Relaxed surfaces of Pb2TeMgO6 (R-3)

Miller indices refer to the conventional cell with roughly a = 5.6 Å, c = 13.8 Å. A slab's termination, or an adsorbate's site, needn't be the most stable one. Unless it was free, the lattice is the bulk crystal's, which may come from another functional.

A (01-12) slab (3 Mg, 18 O, 6 Pb and 3 Te atoms), relaxed in r2SCAN+rVV10:
30
Lattice="5.6184 0 0 0 5.6448 0 0 0 26.3483" pbc="T T F"
O 5.493 5.484 7.236
Pb 3.16 0.088 7.347
O 4.22 1.423 8.944
O 1.511 1.179 9.098
O 3.948 4.464 9.145
Te 5.615 5.64 9.092
Mg 2.742 2.819 9.326
O 1.181 4.155 9.38
O 5.428 0.143 11.019
Pb 2.798 0.011 11.099
Pb 5.612 2.877 11.209
O 2.784 2.619 11.276
O 1.399 4.196 12.966
O 4.151 4.114 13.088
Mg 5.539 0 13.174
Te 2.73 2.822 13.174
O 1.308 1.531 13.26
O 4.061 1.449 13.382
Pb 5.466 2.768 15.139
O 2.675 3.026 15.072
Pb 2.661 5.634 15.249
O 0.031 5.502 15.329
O 4.278 1.49 16.968
Mg 2.718 2.826 17.022
O 1.512 1.181 17.204
O 3.949 4.466 17.25
Te 5.463 0.005 17.257
O 1.24 4.222 17.404
Pb 2.3 5.556 19.001
O 5.585 0.161 19.112
